Relaxed structures from a DFT study of Se on O's site in HfO2 (P21/c)

They can include metastable forms and reference structures, such as a clean host or a free molecule. Learned potentials proposed many of the starting structures, and made any amorphous part.

A periodic cell (Hf48O95Se, charge -1, net moment 1 μB), relaxed in HSE06:
144
Lattice="-4.2489 10.3633 -5.2169 4.2489 10.3633 5.2169 11.0918 -5.1816 -5.2374" pbc="T T T"
Hf 7.559 5.142 -8.838
O 6.06 6.437 -7.929
O 6.562 3.74 -7.695
O 6.609 9.034 -7.731
O 8.438 0.813 -7.016
O 3.321 6.018 -7.002
O 8.442 11.206 -6.995
O 8.274 5.738 -6.752
Hf 5.088 10.124 -6.762
Hf 5.043 4.963 -6.716
Hf 7.333 7.514 -6.369
Hf 7.305 2.334 -6.286
Hf 2.179 7.561 -6.305
O 9.041 -1.758 -6.054
O 9.077 3.336 -6.075
O 9.05 8.603 -6.089
O 3.895 3.433 -6.019
O 3.905 8.624 -6.037
O -1.214 8.666 -6.002
O 10.858 -3.977 -5.371
O 10.857 1.282 -5.355
O 5.731 1.236 -5.333
O 0.617 6.449 -5.33
O 5.714 6.431 -5.331
O 10.827 6.442 -5.347
O 0.656 11.638 -5.33
O 5.723 11.595 -5.343
O 10.841 11.602 -5.342
O 6.215 3.911 -5.128
O 1.099 9.118 -5.104
O 6.222 9.087 -5.131
O 8.034 1.724 -4.397
O 2.925 6.917 -4.41
O 8.007 6.975 -4.397
O 2.932 12.111 -4.417
O 7.995 12.075 -4.425
Hf 9.812 -2.404 -4.157
Hf 9.777 2.791 -4.157
Hf 4.662 7.982 -4.152
Hf 9.756 7.986 -4.154
Hf 9.693 13.096 -4.155
Hf -0.139 13.382 -4.156
Hf 4.653 2.802 -4.135
Hf -0.468 7.995 -4.129
Hf 4.656 13.174 -4.148
Se -2.409 12.497 -3.751
Hf 6.879 0.187 -3.696
Hf 12.03 0.232 -3.713
Hf 1.761 5.408 -3.698
Hf 6.887 5.399 -3.741
Hf 11.977 5.402 -3.719
Hf 6.847 10.55 -3.71
Hf 1.77 10.593 -3.686
Hf 11.976 10.556 -3.717
Hf 6.873 15.759 -3.708
O 8.589 -0.901 -3.45
O 8.619 4.344 -3.481
O 3.48 4.328 -3.427
O -1.691 9.483 -3.397
O 3.494 9.501 -3.426
O 8.6 9.518 -3.448
O 3.508 14.693 -3.434
O 8.585 14.662 -3.429
O 5.303 1.328 -2.73
O 10.419 1.335 -2.742
O 0.184 6.519 -2.724
O 5.316 6.517 -2.736
O 10.415 6.518 -2.741
O 0.278 11.731 -2.695
O 5.306 11.695 -2.732
O 10.403 11.654 -2.741
O 5.307 16.89 -2.735
O 5.798 3.839 -2.57
O 5.779 -1.331 -2.496
O 10.905 3.846 -2.528
O 0.689 3.861 -2.505
O 0.649 9.036 -2.511
O 5.796 9.022 -2.508
O 10.894 9.012 -2.511
O 5.797 14.201 -2.504
O 0.799 14.262 -2.444
O 7.621 0.832 -1.826
O 7.612 6.029 -1.821
O 12.707 6.031 -1.818
O 2.498 6.056 -1.796
O 2.541 11.233 -1.794
O 7.605 11.22 -1.81
O 2.536 16.447 -1.805
O 2.496 0.896 -1.74
Hf 4.254 4.995 -1.55
Hf 9.337 4.968 -1.551
Hf 4.226 -0.191 -1.505
Hf -0.902 4.981 -1.521
Hf -0.941 10.149 -1.503
Hf 4.231 10.148 -1.527
Hf 9.329 10.142 -1.543
Hf -0.898 15.349 -1.537
Hf 4.223 15.329 -1.541
Hf 1.338 2.438 -1.112
Hf 6.467 2.376 -1.132
Hf 11.512 2.371 -1.114
Hf 6.447 7.549 -1.098
Hf 1.322 7.579 -1.093
Hf 11.557 7.554 -1.092
Hf 1.333 12.729 -1.079
Hf 6.431 12.73 -1.089
Hf 1.332 17.915 -1.084
O 8.244 3.395 -0.877
O 13.249 3.431 -0.838
O 3.128 3.468 -0.801
O 3.051 8.647 -0.819
O 8.162 8.639 -0.822
O 3.065 13.819 -0.81
O 9.982 6.433 -0.125
O 4.85 6.492 -0.128
O 4.873 11.624 -0.11
O 5.638 4.01 -0.047
O 10.485 3.928 0.098
O 0.199 4.01 0.057
O 0.227 9.137 0.097
O 5.362 9.128 0.115
O 10.466 9.094 0.101
O 0.24 14.278 0.12
O 5.362 14.298 0.109
O 0.185 19.393 0.118
O 7.177 6.94 0.788
O 12.305 6.896 0.796
O 2.017 7.007 0.829
O 2.063 12.093 0.812
O 7.169 12.089 0.824
O 2.057 17.264 0.819
Hf 3.789 8.001 1.082
Hf 8.892 7.995 1.081
Hf 3.79 13.175 1.076
Hf 6.002 5.423 1.514
Hf 5.998 10.584 1.541
O 2.783 4.601 1.744
O 2.627 9.531 1.786
O 7.723 9.511 1.821
O 2.622 14.68 1.799
O 4.465 6.579 2.525
O 4.443 11.721 2.497
O 4.927 9.06 2.738
Hf 3.335 10.139 3.693

A periodic cell (Hf48O95Se, charge +1, net moment 1 μB), relaxed in HSE06:
144
Lattice="-4.2489 10.3633 -5.2169 4.2489 10.3633 5.2169 11.0918 -5.1816 -5.2374" pbc="T T T"
Hf 7.536 5.139 -8.869
O 6.061 6.448 -7.925
O 6.583 3.766 -7.703
O 6.596 9.061 -7.717
O 8.455 0.824 -7.02
O 3.325 6.023 -7.006
O 8.47 11.213 -7.037
O 8.35 5.837 -6.89
Hf 5.077 10.137 -6.752
Hf 5.036 4.964 -6.713
Hf 7.3 2.334 -6.288
Hf 2.184 7.565 -6.31
Hf 7.294 7.565 -6.326
O 9.055 3.386 -6.078
O 9.031 8.649 -6.063
O 9.067 -1.758 -6.039
O 3.891 3.441 -6.005
O -1.203 8.644 -6.023
O 3.907 8.63 -6.029
O 10.842 6.43 -5.367
O 10.937 -3.986 -5.347
O 5.729 1.24 -5.332
O 10.862 1.245 -5.346
O 5.719 6.433 -5.322
O 0.618 6.456 -5.33
O 5.714 11.605 -5.343
O 10.843 11.592 -5.349
O 0.644 11.668 -5.33
O 6.215 3.916 -5.116
O 1.1 9.133 -5.115
O 6.22 9.087 -5.121
O 8.042 1.719 -4.411
O 2.922 6.914 -4.404
O 8.032 6.93 -4.428
O 2.914 12.127 -4.412
O 8.003 12.053 -4.449
Hf 9.769 2.8 -4.154
Hf 9.763 7.989 -4.162
Hf 9.686 13.087 -4.159
Hf 9.772 -2.395 -4.131
Hf 4.647 2.799 -4.128
Hf -0.472 7.995 -4.142
Hf 4.655 7.972 -4.139
Hf 4.661 13.172 -4.14
Hf -0.124 13.277 -4.135
Hf 6.869 0.197 -3.708
Hf 12.029 0.249 -3.724
Hf 1.757 5.409 -3.699
Hf 6.876 5.397 -3.717
Hf 11.982 5.397 -3.721
Hf 1.794 10.571 -3.694
Hf 6.849 10.551 -3.702
Hf 11.982 10.558 -3.718
Hf 6.874 15.752 -3.71
O 8.602 4.325 -3.456
O -1.67 9.548 -3.458
Se -2.43 12.57 -3.509
O 8.578 -0.894 -3.44
O 3.468 4.311 -3.397
O 3.5 9.504 -3.428
O 8.59 9.493 -3.433
O 3.515 14.712 -3.436
O 8.586 14.652 -3.423
O 5.305 1.328 -2.725
O 10.424 1.343 -2.745
O 0.187 6.517 -2.723
O 5.297 6.504 -2.718
O 10.423 6.517 -2.747
O 0.263 11.723 -2.724
O 5.3 11.691 -2.729
O 10.41 11.664 -2.74
O 5.311 16.888 -2.736
O 5.788 -1.33 -2.505
O 0.684 3.847 -2.502
O 5.788 3.841 -2.523
O 10.903 3.853 -2.53
O 0.65 9.031 -2.518
O 5.792 9.016 -2.505
O 10.905 9.016 -2.523
O 0.772 14.245 -2.5
O 5.797 14.197 -2.505
O 7.612 0.854 -1.825
O 2.483 6.028 -1.778
O 7.614 6.047 -1.817
O 12.727 6.043 -1.826
O 2.517 11.212 -1.792
O 7.612 11.23 -1.819
O 2.534 16.431 -1.795
O 2.482 0.874 -1.717
Hf 9.342 4.979 -1.55
Hf 4.221 -0.199 -1.519
Hf -0.903 4.976 -1.522
Hf 4.219 4.978 -1.532
Hf -0.898 10.128 -1.516
Hf 4.232 10.148 -1.521
Hf 9.33 10.14 -1.546
Hf 4.245 15.333 -1.53
Hf -0.883 15.353 -1.542
Hf 1.306 2.425 -1.15
Hf 6.491 2.381 -1.141
Hf 11.517 2.369 -1.122
Hf 1.326 7.57 -1.092
Hf 6.446 7.561 -1.099
Hf 11.563 7.555 -1.104
Hf 1.35 12.732 -1.074
Hf 6.435 12.727 -1.085
Hf 1.331 17.92 -1.081
O 3.094 3.398 -0.754
O 8.204 3.437 -0.848
O 13.245 3.435 -0.84
O 3.059 8.63 -0.828
O 8.163 8.648 -0.811
O 3.068 13.816 -0.821
O 9.995 6.44 -0.13
O 4.872 6.47 -0.109
O 4.872 11.621 -0.109
O 5.493 4.024 0.048
O 0.271 3.927 0.106
O 10.476 3.922 0.093
O 0.234 9.115 0.094
O 5.363 9.123 0.116
O 10.483 9.099 0.091
O 0.254 14.274 0.098
O 5.36 14.303 0.111
O 0.176 19.379 0.107
O 7.2 6.948 0.796
O 12.311 6.885 0.786
O 2.028 6.994 0.823
O 2.065 12.094 0.806
O 7.167 12.086 0.83
O 2.051 17.281 0.825
Hf 3.794 7.999 1.079
Hf 8.922 8.007 1.078
Hf 3.789 13.172 1.068
Hf 6.067 5.474 1.53
Hf 6.003 10.574 1.538
O 2.82 4.558 1.685
O 2.63 9.525 1.786
O 7.732 9.514 1.819
O 2.629 14.685 1.798
O 4.486 6.566 2.515
O 4.445 11.72 2.496
O 4.925 9.054 2.735
Hf 3.335 10.131 3.686

A periodic cell (Hf48O95Se, charge +3, net moment 1 μB), relaxed in HSE06:
144
Lattice="-4.2489 10.3633 -5.2169 4.2489 10.3633 5.2169 11.0918 -5.1816 -5.2374" pbc="T T T"
Hf 7.728 5.375 -8.919
O 6.181 6.509 -7.929
O 6.649 3.836 -7.694
O 6.659 9.011 -7.736
O 8.495 0.924 -6.998
O 3.355 6.049 -7.019
O 8.517 6.092 -7.034
O 8.496 11.225 -7.034
Hf 5.046 4.952 -6.755
Hf 5.073 10.147 -6.756
Hf 7.22 2.347 -6.307
Hf 2.172 7.57 -6.318
Hf 7.279 7.605 -6.347
O 3.887 3.425 -6.054
O 9.032 -1.73 -6.048
O 3.906 8.645 -6.049
O 9.019 8.644 -6.005
O -1.22 8.669 -6.01
O 8.952 3.525 -5.941
O 10.86 1.242 -5.357
O 10.963 6.527 -5.392
O 5.734 11.619 -5.354
O 10.826 -3.933 -5.336
O 5.744 1.236 -5.326
O 0.619 6.444 -5.342
O 5.704 6.459 -5.313
O 0.628 11.621 -5.345
O 10.849 11.641 -5.334
O 6.108 3.911 -5.09
O 1.108 9.115 -5.134
O 6.23 9.095 -5.127
Se 8.722 5.078 -4.734
O 2.906 6.937 -4.41
O 8.069 6.855 -4.373
O -2.182 12.044 -4.412
O 2.942 12.116 -4.446
O 8.036 12.082 -4.44
O 8.037 1.84 -4.338
Hf 9.768 -2.383 -4.151
Hf 9.914 2.573 -4.185
Hf 4.6 8.048 -4.154
Hf 4.661 13.176 -4.155
Hf 9.757 13.164 -4.151
Hf 4.571 2.76 -4.139
Hf -0.451 7.989 -4.148
Hf 9.856 8.07 -4.146
Hf -0.458 13.141 -4.14
Hf 6.869 0.21 -3.686
Hf 12.055 0.155 -3.705
Hf 1.754 5.401 -3.715
Hf 12 5.419 -3.749
Hf 1.783 10.592 -3.744
Hf 6.869 10.573 -3.701
Hf 12.009 10.62 -3.699
Hf 6.883 15.765 -3.686
Hf 6.444 5.404 -3.636
O 8.614 -0.833 -3.451
O 3.51 4.354 -3.427
O -1.642 9.462 -3.351
O 3.495 9.55 -3.443
O 8.591 9.472 -3.427
O 3.482 14.671 -3.435
O 8.597 14.683 -3.423
O 10.369 6.508 -2.765
O 0.213 11.686 -2.753
O 5.306 1.348 -2.728
O 10.472 1.267 -2.731
O 0.19 6.525 -2.724
O 5.155 6.596 -2.663
O 5.304 11.711 -2.743
O 10.407 11.692 -2.72
O 5.31 16.898 -2.734
O 10.645 3.827 -2.586
O 5.788 -1.313 -2.519
O 0.68 3.834 -2.507
O 5.74 3.864 -2.477
O 0.723 9.037 -2.539
O 5.792 9.039 -2.512
O 10.918 9.036 -2.515
O 0.684 14.204 -2.494
O 5.787 14.219 -2.522
O 7.573 5.957 -1.946
O 2.496 0.876 -1.826
O 7.609 0.856 -1.803
O 2.457 6.01 -1.787
O 12.666 6.02 -1.832
O 2.509 11.241 -1.83
O 7.607 11.215 -1.817
O 2.511 16.435 -1.829
Hf -0.758 10.221 -1.604
Hf 4.209 -0.208 -1.536
Hf -0.883 4.946 -1.549
Hf 4.138 4.949 -1.452
Hf 9.313 10.13 -1.536
Hf 4.228 10.16 -1.529
Hf -0.871 15.339 -1.506
Hf 4.23 15.349 -1.543
Hf 9.354 5.049 -1.436
Hf 1.299 2.344 -1.082
Hf 6.443 2.378 -1.094
Hf 11.553 2.359 -1.091
Hf 1.366 7.574 -1.118
Hf 6.427 7.56 -1.078
Hf 11.572 7.579 -1.092
Hf 6.414 12.736 -1.113
Hf 1.401 12.775 -1.104
Hf 1.326 17.926 -1.087
O 8.172 3.484 -0.904
O 3.01 3.439 -0.786
O 13.235 3.467 -0.819
O 3.068 8.631 -0.827
O 8.162 8.602 -0.835
O 3.078 13.854 -0.785
O 4.862 6.422 -0.091
O 9.991 6.446 -0.112
O 4.854 11.608 -0.116
O 0.243 3.92 0.108
O 5.336 3.91 0.114
O 10.472 3.945 0.089
O 0.262 9.082 0.062
O 5.363 9.078 0.104
O 10.46 9.103 0.098
O 0.269 14.342 0.121
O 5.379 14.292 0.101
O 0.22 19.473 0.122
O 7.209 6.856 0.742
O 2.054 6.895 0.795
O 12.291 6.919 0.795
O 2.1 12.09 0.819
O 7.141 12.068 0.787
O 2.079 17.273 0.796
Hf 3.779 7.974 1.092
Hf 8.89 7.999 1.082
Hf 3.811 13.176 1.091
Hf 6.006 5.386 1.523
Hf 5.979 10.56 1.525
O 2.635 4.28 1.827
O 2.566 9.466 1.808
O 7.707 9.48 1.795
O 2.612 14.686 1.819
O 4.434 6.509 2.505
O 4.417 11.684 2.507
O 4.889 9.027 2.718
Hf 3.328 10.145 3.696

A periodic cell (Hf48O95Se, charge +5, net moment 1 μB), relaxed in HSE06:
144
Lattice="-4.2489 10.3633 -5.2169 4.2489 10.3633 5.2169 11.0918 -5.1816 -5.2374" pbc="T T T"
Hf 7.679 5.309 -8.942
O 6.193 6.491 -7.911
O 6.668 3.866 -7.731
O 6.678 9.001 -7.741
O 8.605 6.224 -7.156
O 8.469 0.871 -7.003
O 3.351 6.051 -7.013
O 8.435 11.226 -7.006
Hf 5.131 10.144 -6.776
Hf 5.062 4.944 -6.743
Hf 7.279 2.371 -6.294
Hf 2.231 7.558 -6.342
Hf 7.164 7.556 -6.26
O 9.081 8.58 -6.222
O 9.07 -1.751 -6.051
O 3.908 3.428 -6.04
O 8.982 3.494 -6.011
O -1.206 8.615 -6.045
O 3.921 8.666 -6.032
O 10.86 6.449 -5.396
O 0.633 6.515 -5.361
O 10.842 -3.959 -5.332
O 5.713 1.242 -5.299
O 10.845 1.265 -5.343
O 5.695 6.432 -5.319
O 5.685 11.613 -5.32
O 10.859 11.68 -5.295
O 6.212 3.93 -5.14
O 6.241 9.096 -5.13
O 0.994 9.43 -5.145
O 2.609 12.081 -4.617
O 8.075 6.886 -4.506
O 8.023 1.735 -4.41
O 2.886 6.999 -4.395
O -2.195 12.134 -4.435
O 8.017 12.094 -4.409
Hf 4.637 2.805 -4.154
Hf -0.476 8.008 -4.152
Hf 9.761 -2.389 -4.148
Hf 9.762 2.794 -4.137
Hf 4.647 8.01 -4.146
Hf 9.798 7.989 -4.142
Hf 4.663 13.174 -4.112
Hf 9.73 13.159 -4.124
Hf 6.888 0.173 -3.74
Hf 11.963 0.243 -3.724
Hf 1.733 5.428 -3.734
Hf 6.919 5.387 -3.733
Hf 11.998 5.397 -3.716
Hf 6.872 10.579 -3.689
Hf 11.992 10.594 -3.674
Hf 6.883 15.759 -3.714
Hf 1.847 10.512 -3.581
O 8.617 -0.876 -3.454
O 3.498 4.39 -3.493
O 8.599 9.49 -3.476
O 8.589 4.294 -3.412
O -1.658 9.49 -3.383
O 3.534 9.525 -3.393
O 3.376 14.573 -3.393
O 8.592 14.685 -3.408
O 10.424 6.531 -2.765
Hf -1.318 12.914 -2.763
O 10.411 1.34 -2.726
O 0.19 6.522 -2.73
O 5.329 6.551 -2.748
O 0.214 11.594 -2.727
O 5.273 11.703 -2.723
O 10.4 11.71 -2.701
O 5.3 16.847 -2.75
O 5.298 1.328 -2.622
O 5.802 3.873 -2.565
O 5.788 -1.371 -2.549
O 0.688 3.845 -2.511
O 10.904 3.859 -2.513
O 0.691 8.998 -2.493
O 5.805 9.026 -2.501
O 10.899 9.033 -2.504
O 5.751 14.201 -2.522
O 0.515 14.154 -2.385
O 7.696 0.854 -1.897
O 2.526 0.911 -1.76
O 2.492 6.029 -1.814
O 12.707 6.024 -1.819
O 7.623 6.052 -1.844
O 7.587 11.208 -1.804
O 2.565 11.275 -1.781
O 2.477 16.408 -1.826
Hf 4.159 -0.301 -1.684
Hf 4.272 5.16 -1.698
Hf 9.388 5.026 -1.561
Hf -0.9 4.991 -1.523
Hf -0.845 10.043 -1.484
Hf 4.28 10.145 -1.485
Hf 9.333 10.15 -1.542
Hf 4.235 15.355 -1.535
Hf -0.878 15.521 -1.453
Hf 6.706 2.424 -1.308
Hf 1.164 2.35 -1.13
Hf 11.519 2.39 -1.08
Hf 1.338 7.541 -1.072
Hf 6.481 7.565 -1.078
Hf 11.585 7.578 -1.11
Hf 6.435 12.738 -1.087
Hf 1.328 17.951 -1.071
O 3.072 3.438 -0.988
Hf 1.406 12.767 -1.031
O 13.255 3.436 -0.81
O 8.245 3.49 -0.815
O 3.064 8.632 -0.821
O 8.177 8.622 -0.818
O 3.049 13.877 -0.762
O 5.308 3.865 -0.056
O 4.896 6.401 -0.106
O 10.01 6.446 -0.138
O 4.875 11.629 -0.086
Se 4.113 2.615 0.043
O 0.268 3.914 0.097
O 10.454 3.919 0.133
O 0.246 9.093 0.11
O 5.37 9.107 0.114
O 10.482 9.097 0.08
O 5.353 14.332 0.089
O 0.226 19.458 0.108
O 0.195 14.339 0.157
O 7.195 6.841 0.8
O 2.067 6.915 0.809
O 12.301 6.906 0.799
O 2.066 12.12 0.843
O 7.169 12.092 0.827
O 2.081 17.283 0.811
Hf 8.93 7.937 1.04
Hf 3.78 7.994 1.073
Hf 3.791 13.207 1.097
Hf 5.971 10.586 1.513
Hf 5.996 5.403 1.579
O 2.592 4.384 1.773
O 7.685 9.441 1.768
O 2.617 9.497 1.792
O 2.618 14.701 1.82
O 4.422 6.523 2.525
O 4.422 11.695 2.516
O 4.918 9.036 2.72
Hf 3.31 10.109 3.692

A periodic cell (Hf48O95Se, charge +6), relaxed in HSE06:
144
Lattice="-4.2489 10.3633 -5.2169 4.2489 10.3633 5.2169 11.0918 -5.1816 -5.2374" pbc="T T T"
Hf 7.367 5.327 -8.733
O 6.023 6.534 -7.87
O 6.587 3.856 -7.661
O 6.653 9.029 -7.744
O 8.533 6.23 -7.336
O 8.476 0.927 -7.067
O 8.478 11.241 -7.056
O 3.31 5.978 -7.004
Hf 5.097 10.152 -6.752
Hf 4.986 4.948 -6.648
Hf 7.288 2.39 -6.292
Hf 2.25 7.528 -6.317
Hf 7.288 7.595 -6.293
O 9.064 -1.719 -6.052
O 8.98 3.584 -6.089
O 3.847 3.441 -5.957
O 3.933 8.627 -6.046
O 8.991 8.669 -6.001
O -1.328 8.992 -5.908
O 10.851 6.442 -5.354
O 5.74 1.259 -5.314
O 10.841 1.278 -5.349
O 5.732 6.432 -5.304
O 0.609 6.461 -5.34
O 5.688 11.619 -5.335
O 10.841 11.622 -5.343
O 11.03 -3.843 -5.238
O 1.115 9.07 -5.221
Se -1.686 10.508 -5.169
O 6.178 3.911 -5.092
O 6.225 9.093 -5.119
O -0.111 11.238 -5.099
O 8.09 1.747 -4.476
O 8.101 6.815 -4.519
O 2.628 12.069 -4.543
O 2.946 6.875 -4.424
O 8.011 12.061 -4.45
Hf 9.743 -2.349 -4.15
Hf 9.797 2.843 -4.165
Hf 4.628 2.78 -4.133
Hf -0.367 7.839 -4.106
Hf 4.673 7.959 -4.133
Hf 9.761 7.995 -4.148
Hf 9.674 13.122 -4.147
Hf 4.672 13.166 -4.113
Hf -0.3 13.311 -4.02
Hf 6.972 0.224 -3.798
Hf 11.964 0.229 -3.697
Hf 1.798 5.373 -3.71
Hf 6.881 5.388 -3.708
Hf 12.007 5.401 -3.72
Hf 6.851 10.556 -3.693
Hf 11.971 10.583 -3.715
Hf 6.889 15.749 -3.723
O -1.597 9.563 -3.553
Hf 1.783 10.486 -3.614
O 8.647 -0.816 -3.475
O 8.575 4.271 -3.401
O 3.463 9.46 -3.41
O 8.564 9.468 -3.409
O 3.446 14.634 -3.409
O 8.613 14.68 -3.399
O 3.42 4.218 -3.33
O 5.315 16.863 -2.75
O 5.32 1.323 -2.662
O 10.422 1.358 -2.741
O 0.226 6.504 -2.714
O 5.279 6.473 -2.701
O 10.453 6.525 -2.745
O 5.251 11.675 -2.732
O 10.409 11.718 -2.732
O 0.204 11.765 -2.694
O 5.937 -1.394 -2.626
O 0.62 3.903 -2.55
O 5.767 3.849 -2.513
O 10.924 3.869 -2.527
O 0.603 9.025 -2.516
O 5.771 9.007 -2.509
O 10.913 9.055 -2.541
O 5.774 14.173 -2.523
O 0.713 14.286 -2.488
O 7.633 0.88 -1.876
O 7.648 6.075 -1.858
Hf 4.519 -0.29 -1.804
O 2.486 5.996 -1.782
O 12.773 6.079 -1.831
O 2.499 11.215 -1.814
O 7.596 11.246 -1.823
O 2.567 16.562 -1.847
O 2.477 0.824 -1.659
Hf 9.384 5.014 -1.576
Hf 9.323 10.155 -1.552
Hf 4.241 15.335 -1.556
Hf -0.951 5.028 -1.528
Hf 4.209 4.958 -1.514
Hf 4.226 10.128 -1.515
Hf -0.881 10.221 -1.504
Hf -0.935 15.32 -1.496
Hf 6.63 2.49 -1.191
Hf 1.192 2.587 -1.202
Hf 11.527 2.378 -1.115
Hf 1.341 7.543 -1.059
Hf 6.448 7.539 -1.109
Hf 11.578 7.586 -1.133
Hf 6.404 12.708 -1.079
Hf 1.34 12.76 -1.07
Hf 1.213 17.869 -1.099
O 8.229 3.482 -0.805
O 13.268 3.455 -0.823
O 3.041 8.627 -0.798
O 8.148 8.663 -0.808
O 3.037 13.86 -0.814
O 2.98 3.311 -0.646
O 10.026 6.447 -0.151
O 4.885 6.415 -0.094
O 4.86 11.598 -0.102
O 10.501 9.117 0.04
O 0.27 3.946 0.083
O 5.351 3.896 0.085
O 10.462 3.914 0.117
O 0.251 9.125 0.089
O 5.356 9.091 0.119
O 0.229 14.294 0.099
O 5.353 14.297 0.093
O 0.22 19.488 0.142
O 7.235 6.87 0.738
O 2.079 6.871 0.801
O 12.316 6.905 0.784
O 2.074 12.092 0.784
O 2.102 17.317 0.753
O 7.177 12.003 0.863
Hf 8.955 7.928 0.983
Hf 3.756 13.196 1.047
Hf 3.775 7.967 1.083
Hf 6.055 5.457 1.528
Hf 5.954 10.525 1.491
O 2.642 9.5 1.821
O 2.598 14.712 1.794
O 2.568 4.19 1.854
O 7.732 9.404 1.865
O 4.427 6.511 2.515
O 4.481 11.723 2.502
O 4.936 9.029 2.749
Hf 3.33 10.145 3.688

A periodic cell (Hf48O95Se, charge +5, net moment 1 μB), relaxed in HSE06:
144
Lattice="-4.2489 10.3633 -5.2169 4.2489 10.3633 5.2169 11.0918 -5.1816 -5.2374" pbc="T T T"
Hf 7.393 5.312 -8.738
O 6.038 6.527 -7.886
O 6.595 3.851 -7.665
O 6.649 9.025 -7.742
O 8.503 6.181 -7.249
O 8.475 11.247 -7.053
O 8.449 0.892 -7.04
O 3.313 5.976 -7.011
Hf 5.092 10.145 -6.754
Hf 4.989 4.942 -6.656
Hf 7.281 2.379 -6.285
Hf 2.247 7.523 -6.318
Hf 7.29 7.593 -6.288
O 9.073 -1.733 -6.061
O 8.99 3.548 -6.104
O 3.94 8.612 -6.053
O 3.855 3.433 -5.967
O -1.189 8.707 -6.043
O 8.999 8.668 -6.005
O 10.836 1.277 -5.355
O 5.729 1.252 -5.312
O 5.733 6.425 -5.311
O 10.847 6.442 -5.348
O 0.62 6.454 -5.342
O 5.691 11.611 -5.338
O 10.851 11.625 -5.337
O 11.036 -3.864 -5.247
O 1.168 9.09 -5.195
O 0.069 11.342 -5.16
O 6.178 3.905 -5.09
O 6.222 9.094 -5.115
Se -1.602 10.775 -5.122
O 8.07 1.748 -4.455
O 8.077 6.847 -4.481
O 2.699 12.077 -4.512
O 2.954 6.872 -4.43
O 8.008 12.063 -4.449
Hf 9.738 -2.351 -4.15
Hf 9.788 2.835 -4.167
Hf -0.391 7.893 -4.168
Hf 9.686 13.117 -4.158
Hf 4.622 2.769 -4.12
Hf 4.672 7.958 -4.135
Hf 9.759 7.996 -4.145
Hf 4.649 13.149 -4.127
Hf -0.325 13.322 -4.018
Hf 6.937 0.22 -3.777
Hf 11.963 0.233 -3.697
Hf 1.781 5.39 -3.714
Hf 6.874 5.384 -3.707
Hf 12.007 5.395 -3.713
Hf 6.849 10.557 -3.694
Hf 11.963 10.587 -3.715
Hf 6.882 15.736 -3.726
O -1.564 9.665 -3.567
Hf 1.788 10.494 -3.622
O 8.631 -0.828 -3.473
O 8.587 4.293 -3.427
O 3.469 9.462 -3.411
O 8.573 9.485 -3.42
O 3.455 14.64 -3.428
O 8.61 14.672 -3.402
O 3.421 4.231 -3.344
O 5.309 16.849 -2.756
O 5.315 1.294 -2.666
O 10.415 1.353 -2.744
O 0.209 6.518 -2.733
O 5.282 6.477 -2.708
O 10.448 6.518 -2.741
O 5.249 11.672 -2.733
O 10.399 11.716 -2.724
O 0.189 11.768 -2.698
O 5.906 -1.415 -2.62
O 0.62 3.908 -2.55
O 5.763 3.838 -2.507
O 10.918 3.861 -2.53
O 0.601 9.033 -2.525
O 5.773 9.004 -2.506
O 10.907 9.046 -2.539
O 5.776 14.166 -2.529
O 0.699 14.284 -2.487
O 7.623 0.859 -1.857
Hf 4.448 -0.36 -1.771
O 2.483 6.014 -1.797
O 7.627 6.044 -1.837
O 12.772 6.07 -1.828
O 2.485 11.204 -1.802
O 7.587 11.231 -1.815
O 2.536 16.476 -1.821
O 2.546 0.928 -1.702
Hf 9.372 5 -1.574
Hf 9.32 10.148 -1.55
Hf 4.24 15.326 -1.559
Hf -0.953 5.035 -1.539
Hf 4.2 4.957 -1.519
Hf 4.222 10.124 -1.515
Hf -0.88 10.216 -1.497
Hf -0.923 15.343 -1.488
Hf 6.591 2.454 -1.178
Hf 1.197 2.596 -1.196
Hf 11.522 2.378 -1.113
Hf 1.328 7.548 -1.079
Hf 6.441 7.533 -1.109
Hf 11.577 7.578 -1.131
Hf 6.405 12.711 -1.082
Hf 1.333 12.757 -1.068
Hf 1.29 17.907 -1.086
O 8.213 3.449 -0.841
O 13.256 3.459 -0.824
O 3.036 8.624 -0.803
O 8.161 8.628 -0.838
O 3.045 13.831 -0.825
O 2.979 3.385 -0.658
O 10.021 6.438 -0.152
O 4.878 6.409 -0.099
O 4.854 11.595 -0.103
O 10.497 9.112 0.044
O 0.265 3.946 0.09
O 5.354 3.886 0.096
O 10.445 3.91 0.106
O 0.247 9.123 0.09
O 5.35 9.089 0.115
O 0.233 14.293 0.101
O 5.348 14.294 0.092
O 0.204 19.478 0.151
O 2.072 6.874 0.795
O 7.214 6.886 0.759
O 12.312 6.899 0.783
O 7.16 12.028 0.849
O 2.067 12.093 0.792
O 2.072 17.335 0.816
Hf 8.947 7.924 0.981
Hf 3.755 13.193 1.048
Hf 3.773 7.965 1.085
Hf 6.047 5.447 1.531
Hf 5.955 10.533 1.485
O 7.737 9.447 1.785
O 2.645 9.497 1.824
O 2.597 14.716 1.782
O 2.557 4.21 1.862
O 4.438 6.529 2.514
O 4.481 11.731 2.509
O 4.949 9.054 2.755
Hf 3.343 10.14 3.7
